Relaxed surfaces of SrPb2Hf2S7 (Cmc21)

Miller indices refer to the conventional cell with roughly a = 24.6 Å, b = 6.8 Å, c = 7.0 Å. A slab's termination, or an adsorbate's site, needn't be the most stable one. Unless it was free, the lattice is the bulk crystal's, which may come from another functional.

A (100) slab (4 Hf, 4 Pb, 14 S and 2 Sr atoms), relaxed in r2SCAN:
24
Lattice="6.757 0 0 0 7.0969 0 0 0 25.2511" pbc="T T F"
S 1.186 0.153 7.688
S 5.571 3.702 7.688
Pb 1.43 2.966 8.044
Pb 5.327 6.514 8.044
S 3.823 1.344 9.833
S 2.934 4.893 9.833
Hf 5.046 3.5 10.096
Hf 1.711 7.048 10.096
S 0.474 2.242 10.558
S 6.283 5.79 10.558
Sr 5.065 0.538 12.626
S 4.613 3.466 12.626
Sr 1.692 4.086 12.626
S 2.144 7.015 12.626
S 0.474 2.242 14.693
S 6.283 5.79 14.693
Hf 5.046 3.5 15.155
Hf 1.711 7.048 15.155
S 3.823 1.344 15.418
S 2.934 4.893 15.418
Pb 1.43 2.966 17.207
Pb 5.327 6.514 17.207
S 1.186 0.153 17.563
S 5.571 3.702 17.563
